Relaxed crystal structures

Ni5Zn8 (I-43m), relaxed in r2SCAN:
{"group": "I-43m", "cell": {"a": 8.599}, "sites": [["Ni", "8c", 0.1721, 0.1721, 0.1721], ["Ni", "12e", 0.3517, 0, 0], ["Zn", "8c", 0.3894, 0.3894, 0.3894], ["Zn", "24g", 0.1843, 0.1843, 0.47]]}

Ni5Zn6Ga2 (I-43m), relaxed in r2SCAN:
{"group": "I-43m", "cell": {"a": 8.621}, "sites": [["Ni", "8c", 0.1698, 0.1698, 0.1698], ["Ni", "12e", 0.3502, 0, 0], ["Ga", "8c", 0.3848, 0.3848, 0.3848], ["Zn", "24g", 0.1813, 0.1813, 0.4711]]}

Co5Zn8 (I-43m), relaxed in r2SCAN:
{"group": "I-43m", "cell": {"a": 8.659}, "sites": [["Co", "8c", 0.1683, 0.1683, 0.1683], ["Co", "12e", 0.358, 0, 0], ["Zn", "8c", 0.3891, 0.3891, 0.3891], ["Zn", "24g", 0.1873, 0.1873, 0.4693]]}

Li3Ni2Zn8 (I-43m), relaxed in r2SCAN:
{"group": "I-43m", "cell": {"a": 8.826}, "sites": [["Ni", "8c", 0.1739, 0.1739, 0.1739], ["Li", "12e", 0.3514, 0, 0], ["Zn", "8c", 0.397, 0.397, 0.397], ["Zn", "24g", 0.1962, 0.1962, 0.4569]]}

Ni5Cu2Zn6 (I-43m), relaxed in r2SCAN:
{"group": "I-43m", "cell": {"a": 8.547}, "sites": [["Ni", "8c", 0.1717, 0.1717, 0.1717], ["Ni", "12e", 0.3518, 0, 0], ["Cu", "8c", 0.3955, 0.3955, 0.3955], ["Zn", "24g", 0.1911, 0.1911, 0.4621]]}

Ni5Zn8 (I-43m), relaxed in LDA:
{"group": "I-43m", "cell": {"a": 8.461}, "sites": [["Ni", "8c", 0.1724, 0.1724, 0.1724], ["Ni", "12e", 0.352, 0, 0], ["Zn", "8c", 0.389, 0.389, 0.389], ["Zn", "24g", 0.1843, 0.1843, 0.4702]]}
